Relaxed surfaces of Li2AgAu (Fm-3m)

Miller indices refer to the conventional cell with roughly a = 6.2 Å. A slab's termination, or an adsorbate's site, needn't be the most stable one. Unless it was free, the lattice is the bulk crystal's, which may come from another functional.

A (110) slab (7 Ag, 7 Au and 14 Li atoms), relaxed in PBEsol:
28
Lattice="4.3531 0 0 0 6.1561 0 0 0 27.4592" pbc="T T F"
Li 2.177 1.582 6.979
Li 2.177 4.574 6.979
Ag 0 0 7.373
Au 0 3.078 7.386
Au 2.177 0 9.302
Ag 2.177 3.078 9.343
Li 0 1.537 9.443
Li 0 4.619 9.443
Li 2.177 1.532 11.521
Li 2.177 4.624 11.521
Ag 0 0 11.584
Au 0 3.078 11.58
Au 2.177 0 13.73
Li 0 1.54 13.73
Ag 2.177 3.078 13.73
Li 0 4.616 13.73
Ag 0 0 15.875
Li 2.177 1.532 15.938
Au 0 3.078 15.879
Li 2.177 4.624 15.938
Li 0 1.537 18.016
Li 0 4.619 18.016
Ag 2.177 3.078 18.117
Au 2.177 0 18.157
Ag 0 0 20.086
Au 0 3.078 20.073
Li 2.177 1.582 20.48
Li 2.177 4.574 20.48

A (111) slab (8 Ag, 8 Au and 16 Li atoms), relaxed in PBEsol:
32
Lattice="4.3531 0 0 0 7.5397 0 0 0 28.617" pbc="T T F"
Ag 0 7.531 7.556
Li 2.177 6.043 7.932
Li 0 2.665 7.977
Au 2.177 1.178 8.937
Au 0 5.099 9.127
Li 2.177 3.715 9.758
Li 0 0.058 10.004
Ag 0 2.574 10.693
Ag 2.177 6.232 10.781
Li 2.177 1.256 11.586
Li 0 5.023 11.725
Au 2.177 3.753 12.52
Au 0 0.007 12.565
Li 0 2.53 13.397
Li 2.177 6.261 13.417
Ag 2.177 1.255 14.255
Ag 0 5.029 14.362
Li 0 0.022 15.2
Li 2.177 3.753 15.22
Au 0 2.53 16.097
Au 2.177 6.276 16.052
Li 2.177 1.26 16.892
Li 0 5.027 17.031
Ag 0 0.051 17.836
Ag 2.177 3.709 17.924
Li 2.177 6.225 18.613
Li 0 2.568 18.859
Au 2.177 1.184 19.49
Au 0 5.105 19.68
Li 2.177 3.618 20.64
Li 0 0.24 20.685
Ag 2.177 6.291 21.061

A (331) slab (16 Ag, 16 Au and 32 Li atoms), relaxed in PBEsol:
64
Lattice="8.7061 0 0 2.1765 9.4873 0 0 0 25.6985" pbc="T T F"
Li 4.522 8.028 7.467
Li 8.521 8.015 7.451
Ag 2.168 9.306 7.519
Li 4.297 4.99 8.022
Li 8.744 4.964 8.022
Au 2.166 6.543 8.071
Au 6.52 6.357 8.159
Li 4.332 1.851 8.703
Ag 2.188 3.539 8.791
Ag 6.493 3.503 8.756
Li 8.702 2.038 8.876
Au 2.115 0.546 9.34
Au 6.57 0.558 9.298
Li 6.527 8.555 9.585
Li 2.16 8.47 9.823
Ag 4.375 7.008 10.009
Ag 8.669 6.974 9.992
Li 2.18 5.54 10.419
Li 6.512 5.458 10.499
Au 4.335 3.97 10.661
Au 8.709 3.995 10.689
Li 2.172 2.478 11.132
Li 6.525 2.502 11.098
Ag 4.352 1.011 11.363
Ag 8.701 1.029 11.492
Li 8.698 8.981 11.733
Li 4.358 8.98 11.803
Au 6.528 7.511 12.121
Au 2.183 7.498 12.206
Li 4.365 5.978 12.498
Li 8.693 5.968 12.479
Ag 2.175 4.513 12.813
Ag 6.531 4.475 12.885
Li 4.341 3.009 13.2
Li 8.719 3.02 13.22
Au 6.524 1.49 13.492
Au 2.178 1.476 13.577
Li 4.348 0.008 13.895
Li 0.008 0.007 13.966
Ag 8.711 7.959 14.207
Ag 4.354 7.977 14.335
Li 2.181 6.486 14.601
Li 6.534 6.51 14.566
Au 4.371 5.018 15.038
Au 8.703 4.993 15.009
Li 2.194 3.529 15.199
Li 6.526 3.448 15.279
Ag 4.331 1.98 15.689
Ag 8.743 2.014 15.706
Li 6.546 0.518 15.875
Li 2.179 0.433 16.114
Au 2.136 8.43 16.401
Au 6.591 8.442 16.358
Li 8.71 6.95 16.823
Ag 6.518 5.449 16.907
Ag 2.213 5.485 16.942
Li 4.374 7.137 16.995
Au 2.186 2.631 17.54
Au 6.54 2.445 17.628
Li 4.409 3.998 17.676
Li 8.668 4.024 17.677
Li 4.184 0.96 18.232
Li 8.891 0.973 18.247
Ag 8.714 9.169 18.18

A (221) slab (10 Ag, 10 Au and 20 Li atoms), relaxed in PBEsol:
40
Lattice="4.3531 0 0 0 13.0592 0 0 0 24.6602" pbc="T T F"
Li 2.177 4.413 7.179
Au 0 2.842 7.946
Li 2.177 1.406 7.972
Li 0 7.783 7.993
Ag 2.177 9.264 7.984
Ag 0 0.045 8.888
Au 2.177 6.53 8.865
Li 2.177 11.602 9.138
Li 0 5.09 9.157
Au 0 10.156 9.649
Ag 2.177 3.639 9.761
Li 0 2.174 10.392
Li 2.177 8.726 10.391
Au 2.177 0.71 10.745
Ag 0 7.242 10.771
Li 2.177 5.78 11.344
Li 0 12.298 11.337
Au 0 4.364 11.799
Ag 2.177 10.927 11.761
Li 0 9.457 12.291
Li 2.177 2.876 12.369
Ag 0 1.406 12.9
Au 2.177 7.97 12.861
Li 2.177 0.036 13.324
Li 0 6.554 13.316
Ag 2.177 5.092 13.889
Au 0 11.623 13.916
Li 0 3.607 14.269
Li 2.177 10.16 14.268
Ag 0 8.694 14.899
Au 2.177 2.177 15.011
Li 0 0.731 15.523
Li 2.177 7.244 15.503
Au 0 5.804 15.795
Ag 2.177 12.289 15.773
Ag 0 3.069 16.676
Li 2.177 4.551 16.667
Au 2.177 9.492 16.714
Li 0 10.928 16.688
Li 0 7.92 17.481
